Relaxed structures from a DFT study of the 180° domain wall on (10-10) in wurtzite Zn0.500Mg0.500O

They can include metastable forms and reference structures, such as a clean host or a free molecule. Learned potentials proposed many of the starting structures, and made any amorphous part.

The alloy with the wall at one place (54 Mg, 108 O and 54 Zn atoms), relaxed in r2SCAN+rVV10:
216
Lattice="10.2631 0 0 0 9.7418 0 0.0002 1.6245 25.4225" pbc="T T T"
O 2.889 2.345 0.988
Zn 4.924 2.338 1.004
O 8.006 2.34 0.986
Zn 10.042 2.34 0.996
O 2.922 5.583 0.982
Mg 4.921 5.603 0.974
O 7.989 5.601 0.955
Zn 10.027 5.574 1.012
O 2.844 8.835 0.971
Zn 4.887 8.834 1.002
O 8.072 8.838 0.998
Mg 10.068 8.83 0.972
O 0.349 0.711 1.915
Mg 2.316 0.722 1.891
O 5.481 0.709 1.921
Mg 7.452 0.711 1.888
O 0.363 3.962 1.918
Mg 2.334 3.976 1.903
O 5.458 3.98 1.914
Zn 7.45 3.971 1.887
O 0.329 7.203 1.918
Zn 2.319 7.19 1.897
O 5.504 7.218 1.905
Mg 7.47 7.223 1.899
O 2.907 0.742 3.766
Mg 4.878 0.717 3.787
O 8.032 0.738 3.772
Mg 10.002 0.725 3.781
O 2.922 3.967 3.781
Mg 4.892 3.963 3.787
O 8.012 3.974 3.786
Zn 9.992 3.97 3.793
O 2.903 7.217 3.784
Zn 4.887 7.228 3.78
O 8.043 7.219 3.777
Zn 10.021 7.204 3.813
O 0.338 2.338 4.72
O 5.462 2.34 4.729
Mg 7.436 2.349 4.723
Mg 2.312 2.356 4.716
O 0.366 5.582 4.729
Mg 2.339 5.584 4.72
O 5.447 5.59 4.731
Zn 7.432 5.613 4.715
O 5.471 8.848 4.721
Zn 7.456 8.842 4.713
O 0.338 8.85 4.72
Zn 2.325 8.858 4.712
O 2.902 2.349 6.591
Mg 4.88 2.336 6.61
O 8.051 2.343 6.583
Mg 10.021 2.371 6.59
O 2.934 5.612 6.589
Mg 4.904 5.597 6.618
O 8.021 5.595 6.598
Zn 10.007 5.603 6.598
O 2.934 8.846 6.589
O 8.022 8.843 6.602
Zn 10.007 8.82 6.598
Mg 4.907 8.852 6.594
O 0.311 0.732 7.53
Zn 2.297 0.715 7.53
O 5.5 0.724 7.525
Mg 7.468 0.737 7.534
O 0.334 3.976 7.54
Zn 2.321 3.993 7.526
O 5.468 3.964 7.528
Zn 7.447 3.954 7.539
O 0.361 7.217 7.542
Mg 2.328 7.23 7.516
O 5.453 7.227 7.539
Zn 7.436 7.216 7.552
O 2.925 0.719 9.4
Mg 4.895 0.702 9.382
O 8.017 0.72 9.41
Zn 10.006 0.747 9.424
O 2.881 3.975 9.418
Zn 4.868 3.967 9.396
O 8.059 3.97 9.41
Mg 10.031 3.976 9.416
O 2.885 7.227 9.397
Zn 4.872 7.245 9.42
O 8.057 7.22 9.416
Mg 10.022 7.211 9.41
Mg 2.322 2.331 10.333
O 5.441 2.333 10.333
Zn 7.422 2.355 10.333
O 0.374 5.598 10.331
O 5.447 5.596 10.348
Zn 7.43 5.591 10.329
O 0.313 8.843 10.348
Zn 2.302 8.85 10.347
O 0.353 2.359 10.36
Mg 2.344 5.612 10.355
Mg 7.463 8.837 10.351
O 5.496 8.852 10.355
O 2.906 2.343 12.209
O 8.027 2.337 12.214
Mg 9.997 2.335 12.225
Mg 4.883 2.351 12.206
O 2.901 5.586 12.228
Zn 4.882 5.599 12.246
O 8.041 5.589 12.205
Zn 10.029 5.578 12.199
O 2.922 8.843 12.219
Mg 4.891 8.817 12.217
O 8.011 8.823 12.23
Zn 9.999 8.852 12.237
O 0.358 3.954 13.143
Zn 7.43 3.971 13.127
Zn 2.303 7.22 13.139
Zn 7.41 10.458 13.148
Mg 2.328 3.96 13.161
O 5.453 3.957 13.164
O 0.314 7.213 13.164
O 5.506 7.216 13.16
Mg 7.472 7.191 13.174
O 0.359 10.469 13.155
Mg 2.327 10.464 13.153
O 5.427 10.463 13.15
O 2.945 3.962 15.021
Mg 4.911 3.966 15.05
O 8.031 3.992 15.014
Zn 10.025 3.994 15.026
O 2.878 7.226 15.031
Zn 4.867 7.223 15.027
O 8.071 7.216 15.04
O 8.022 10.444 15.027
O 2.932 10.463 15.023
Mg 4.9 10.471 15.045
Zn 10.011 10.454 15.031
Mg 10.036 7.198 15.054
O 0.302 2.348 15.942
Zn 2.346 2.346 15.93
Zn 7.51 2.353 15.937
Mg 2.384 5.575 15.949
Zn 7.456 5.61 15.948
O 5.479 2.347 15.96
O 0.381 5.591 15.963
O 5.407 5.597 15.976
O 0.341 8.832 15.971
O 5.454 8.844 15.951
Mg 7.464 8.822 15.965
Mg 2.344 8.861 15.955
Mg 0.352 2.336 17.9
O 2.357 2.343 17.908
Zn 5.546 2.346 17.921
O 7.599 2.336 17.903
Mg 0.412 5.591 17.923
O 2.425 5.588 17.914
Mg 5.511 5.582 17.928
O 7.517 5.605 17.916
O 2.463 8.839 17.911
Mg 5.482 8.833 17.91
O 7.491 8.829 17.918
Zn 0.41 8.839 17.954
Zn 2.978 3.949 18.84
O 4.959 3.956 18.848
Zn 8.125 3.983 18.82
O 10.107 3.972 18.839
Mg 8.11 7.227 18.83
Mg 8.104 10.432 18.825
Zn 2.994 10.488 18.831
O 4.977 10.468 18.846
Zn 3.004 7.204 18.852
O 4.985 7.208 18.856
O 10.08 7.206 18.852
O 10.073 10.458 18.853
Mg 0.388 3.96 20.725
O 2.362 3.962 20.715
Zn 5.564 3.978 20.727
O 7.548 3.968 20.716
Mg 0.41 7.222 20.734
O 2.382 7.216 20.724
Mg 5.543 7.216 20.729
O 7.519 7.223 20.709
Mg 0.419 10.471 20.725
O 2.393 10.479 20.715
Mg 5.541 10.471 20.723
O 7.511 10.474 20.7
Mg 8.104 2.333 21.65
O 10.071 2.341 21.65
Zn 2.99 5.574 21.636
Zn 3.007 8.849 21.631
O 10.091 8.847 21.642
O 4.986 2.348 21.667
Zn 3.012 2.363 21.651
O 4.964 5.597 21.655
Zn 8.116 5.607 21.663
O 10.098 5.594 21.651
O 4.98 8.847 21.651
Zn 8.109 8.857 21.652
O 7.545 2.35 23.529
Mg 0.401 2.351 23.52
O 2.367 2.359 23.516
Zn 0.424 5.574 23.537
O 2.409 5.588 23.528
Mg 5.532 5.6 23.531
O 7.497 5.604 23.534
O 2.402 8.838 23.51
Mg 5.53 8.849 23.536
O 7.499 8.84 23.531
Zn 0.416 8.852 23.521
Zn 5.558 2.34 23.565
O 10.069 3.962 24.446
Mg 2.944 7.223 24.447
O 4.954 7.223 24.438
Mg 8.12 7.221 24.42
Zn 2.935 10.474 24.424
Zn 8.09 10.457 24.449
O 10.132 10.471 24.446
Zn 2.967 3.958 24.45
O 5.011 3.976 24.465
Mg 8.07 3.986 24.455
O 10.121 7.215 24.455
O 4.963 10.462 24.462
